Tetragonal K2PdH2 from first principles

This crystal was built from Cs2PdH2 (I4/mmm; itself a constructed crystal) by replacing Cs by K.

How was it computed?
VASP relaxed the cell in HSE06, with PBE PAW potentials (H, K_sv, Pd), a 520 eV cutoff, Gaussian smearing of 0.02 eV, 25% exact exchange screened at 0.2 1/Å. A copy was also relaxed with r2SCAN (VASP).

Computing times, on virtual CPUs of a shared Intel Xeon server
Method | k-points | One run
HSE06 (VASP) | 6×6×6 | not given
r2SCAN (VASP) | 6×6×6 | not given
MS2 (GPAW) | 6×6×6 | 2.9 min on 2 CPUs
TM (VASP) | 6×6×6 | not given
sX-LDA (VASP) | 4×4×4 | not given
One run is the wall time to compute the 5-atom cell from scratch, at fixed geometry with those k-points, plus any analysis of its bands, orbitals and charges, which differs between methods. Semilocal runs correct the energies, forces and stresses of sX-LDA (VASP) for a coarse k-mesh, and a single run's time leaves them out.

A mobility here is the drift mobility that phonons alone allow, with no impurities, defects or alloy disorder; a Hall mobility can be 0.6 to 2 times that. It is from the Boltzmann equation at its own method's geometry, with bands fitted to a separate HSE06 run and spin–orbit coupling added. The phonons and couplings are PBEsol's, as the program for them takes no meta-GGA. The phonons are adjusted to match the speeds of sound and zone-centre vibrations of that method, and PBEsol's permittivity is lowered by a rule tuned to measured ones. In tests with r2SCAN the mobility was 0.7 to 1.2 times the highest measured one for the purest crystals (Si, Ge, GaAs and InP). Across 33 crystals this ratio was typically 1.3, as it was with PBEsol, and between 0.8 and 5 in four cases out of five. A change of under about 10% can be numerical.

Where are the atoms?
data_K2PdH2
_symmetry_space_group_name_H-M 'I4/mmm'
_symmetry_Int_Tables_number 139
_cell_length_a 4.14
_cell_length_b 4.14
_cell_length_c 12.382
_cell_angle_alpha 90
_cell_angle_beta 90
_cell_angle_gamma 90
loop_
_atom_site_label
_atom_site_fract_x
_atom_site_fract_y
_atom_site_fract_z
H1 0 0 0.1372
Pd1 0 0 0
K1 0 0 0.3635

What is known of its stability?
At 0 K, PBEsol in the program Quantum ESPRESSO finds no imaginary vibration at the zone centre.

What does the calculation predict?
Property | Method and value
Band gap (eV) | HSE06 gives 1.49, r2SCAN gives 1.15
Formation energy (eV/atom) | HSE06 gives −0.335, r2SCAN gives −0.314
Volume per atom (Å³) | HSE06 gives 21.22, r2SCAN gives 20.65
Electron mobility at 300 K (mean over directions), in cm²/(V s) | r2SCAN gives 57.9

In HSE06 the gap is indirect; the valence edge is mainly Pd d and Pd s. Local-orbital LDA in the program SIESTA disagrees on the volume per atom, giving 18.63 Å³. TM typically makes a semiconductor's gap 1.0 eV too narrow. TM in the program VASP disagrees on the band gap, giving 0.77 eV.